Relaxed surfaces of WTeSe (C2/m)

Miller indices refer to the conventional cell with roughly a = 15.0 Å, b = 3.4 Å, c = 6.2 Å, beta = 114.4°. A slab's termination, or an adsorbate's site, needn't be the most stable one. Unless it was free, the lattice is the bulk crystal's, which may come from another functional.

A (100) slab (4 Se, 4 Te and 4 W atoms), relaxed in r2SCAN+rVV10:
12
Lattice="3.351 0 0 0 6.2431 0 0 0 25.3374" pbc="T T F"
Se 0 4.147 7.362
Te 1.676 1.093 7.697
W 1.676 3.544 9.13
W 0 5.747 9.33
Te 0 1.955 10.758
Se 1.676 5.143 11.097
Se 1.676 1.007 14.24
Te 0 4.195 14.579
W 0 0.403 16.007
W 1.676 2.607 16.208
Te 1.676 5.057 17.641
Se 0 2.003 17.976
